Relaxed surfaces of NaAgF4 (I4/mcm)

Miller indices refer to the conventional cell with roughly a = 5.5 Å, c = 10.6 Å. A slab's termination, or an adsorbate's site, needn't be the most stable one. Unless it was free, the lattice is the bulk crystal's, which may come from another functional.

A (100) slab (8 Ag, 32 F and 8 Na atoms), relaxed in r2SCAN:
48
Lattice="5.4976 0 0 0 10.4592 0 0 0 25.0361" pbc="T T F"
F 1.204 1.33 7.461
F 4.293 3.9 7.461
F 4.293 6.56 7.461
F 1.204 9.129 7.461
Ag 0.165 0 8.348
Ag 5.332 5.23 8.348
Na 2.749 2.615 8.515
Na 2.749 7.844 8.515
F 4.56 1.327 9.235
F 0.938 3.903 9.235
F 0.938 6.556 9.235
F 4.56 9.132 9.235
F 1.787 1.337 10.212
F 3.711 3.892 10.212
F 3.711 6.567 10.212
F 1.787 9.122 10.212
Na 0 2.615 11.084
Na 0 7.844 11.084
Ag 2.799 0 11.155
Ag 2.698 5.23 11.155
F 3.806 1.335 12.105
F 1.692 3.895 12.105
F 1.692 6.565 12.105
F 3.806 9.124 12.105
F 1.057 1.335 12.931
F 4.44 3.895 12.931
F 4.44 6.565 12.931
F 1.057 9.124 12.931
Ag 0.05 0 13.881
Ag 5.447 5.23 13.881
Na 2.749 2.615 13.952
Na 2.749 7.844 13.952
F 4.536 1.337 14.824
F 0.962 3.892 14.824
F 0.962 6.567 14.824
F 4.536 9.122 14.824
F 1.811 1.327 15.801
F 3.686 3.903 15.801
F 3.686 6.556 15.801
F 1.811 9.132 15.801
Na 0 2.615 16.521
Na 0 7.844 16.521
Ag 2.914 0 16.688
Ag 2.584 5.23 16.688
F 3.953 1.33 17.575
F 1.545 3.9 17.575
F 1.545 6.56 17.575
F 3.953 9.129 17.575

A (112) slab (8 Ag, 32 F and 8 Na atoms), relaxed in r2SCAN:
48
Lattice="6.5162 0 0 0 7.7748 0 0 0 28.0044" pbc="T T F"
F 2.782 1.944 7.438
F 1.818 4.467 8.623
F 1.818 7.195 8.623
F 5.001 1.944 8.958
Ag 3.087 1.944 9.288
Ag 2.95 5.831 9.324
Na 6.315 0.134 9.455
Na 6.315 3.754 9.455
F 1.178 1.944 9.684
F 4.143 4.464 9.988
F 4.143 7.199 9.988
F 0.344 5.831 10.521
F 3.354 1.944 11.221
F 6.176 0.547 11.717
F 6.176 3.34 11.717
F 2.566 5.831 12.033
Na 3.964 0.016 12.403
Na 3.964 3.871 12.403
Ag 0.671 5.831 12.421
Ag 0.748 1.944 12.485
F 5.294 5.831 12.785
F 1.824 0.551 13.258
F 1.824 3.336 13.258
F 4.668 1.944 13.684
F 0.966 5.831 14.321
F 3.81 4.439 14.747
F 3.81 7.223 14.747
F 0.34 1.944 15.219
Ag 4.886 5.831 15.519
Ag 4.962 1.944 15.584
Na 1.67 3.904 15.601
Na 1.67 7.759 15.601
F 3.068 1.944 15.971
F 5.974 4.435 16.288
F 5.974 7.227 16.288
F 2.28 5.831 16.784
F 5.29 1.944 17.484
F 1.491 0.576 18.016
F 1.491 3.311 18.016
F 4.456 5.831 18.32
Na 5.835 4.021 18.55
Na 5.835 7.641 18.55
Ag 2.683 1.944 18.681
Ag 2.547 5.831 18.716
F 0.633 5.831 19.047
F 3.816 0.58 19.381
F 3.816 3.308 19.381
F 2.851 5.831 20.567

A (001) slab (4 Ag, 16 F and 4 Na atoms), relaxed in r2SCAN:
24
Lattice="5.4976 0 0 0 5.4976 0 0 0 25.2792" pbc="T T F"
Ag 2.749 0 8.499
F 1.405 1.344 8.622
F 4.096 1.347 8.58
F 1.402 4.151 8.58
F 4.093 4.153 8.622
Na 0 0 9.938
Na 2.749 2.749 9.938
F 3.717 0.968 11.242
F 1.781 4.53 11.242
F 0.984 1.765 11.346
F 4.514 3.733 11.346
Ag 2.749 0 12.602
Ag 0 2.749 12.677
F 3.733 0.984 13.933
F 1.765 4.514 13.933
F 0.968 1.781 14.037
F 4.53 3.717 14.037
Na 0 0 15.342
Na 2.749 2.749 15.342
F 1.347 1.402 16.699
F 4.153 1.405 16.657
F 1.344 4.093 16.657
F 4.151 4.096 16.699
Ag 0 2.749 16.78

A (111) slab (12 Ag, 48 F and 12 Na atoms), relaxed in r2SCAN:
72
Lattice="7.7748 0 0 -3.8874 11.1583 0 0 0 27.4687" pbc="T T F"
F -1.935 9.612 7.478
F 1.734 1.016 8.21
Na -0.077 2.18 8.552
F 0.662 8.795 8.727
F 3.358 8.984 8.793
F 6.001 3.49 9.124
Ag -1.984 10.493 9.137
Ag 1.907 10.154 9.217
F 4.348 0.176 9.629
F 7.075 0.383 9.646
F -1.923 5.995 10.087
F -1.884 8.809 10.133
Na -0.128 7.428 10.294
Na 4.074 7.458 10.27
F 0.644 2.978 10.522
F 3.409 3.053 10.601
F 1.867 0.187 10.896
Ag 5.873 4.235 10.884
Ag 1.996 4.252 11.022
F 1.955 8.254 11.143
F 0.575 5.512 11.363
F 3.331 5.581 11.402
F 5.893 2.489 11.716
Na 3.877 1.054 11.773
Na -0.012 1.042 11.879
F 1.941 10.796 12.016
F -0.534 7.909 12.498
F 4.452 7.906 12.484
F 5.81 4.993 12.664
F 1.942 2.112 12.835
Ag 1.945 9.086 12.89
Ag -1.934 9.173 12.919
F -3.33 10.417 13.344
F -0.557 10.43 13.354
F 1.939 4.632 13.699
Na -0.035 5.991 13.731
Na 3.922 6.007 13.738
F 1.949 7.366 13.77
F 4.445 1.567 14.115
F 7.218 1.58 14.125
Ag 5.821 2.824 14.55
Ag 1.942 2.912 14.579
F 1.945 9.885 14.634
F -1.922 7.004 14.805
F -0.564 4.092 14.984
F 4.421 4.088 14.971
F 1.947 1.202 15.453
Na 3.899 10.956 15.59
Na 0.011 10.944 15.695
F -2.006 9.509 15.752
F 0.556 6.416 16.067
F 3.312 6.486 16.105
F 1.932 3.743 16.326
Ag 1.891 7.745 16.447
F 5.907 0.652 16.573
Ag -1.986 7.763 16.585
F 0.479 8.944 16.867
F 3.243 9.02 16.947
Na -0.187 4.539 17.199
Na 4.016 4.569 17.175
F 5.771 3.188 17.336
F -1.965 6.003 17.382
F 0.7 0.456 17.823
F 3.426 0.663 17.84
Ag 5.871 1.504 18.332
Ag 1.98 1.844 18.252
F -2.114 8.507 18.345
F 0.529 3.014 18.676
F 3.225 3.202 18.742
Na 3.965 9.817 18.917
F 2.154 10.981 19.259
F 5.822 2.386 19.991
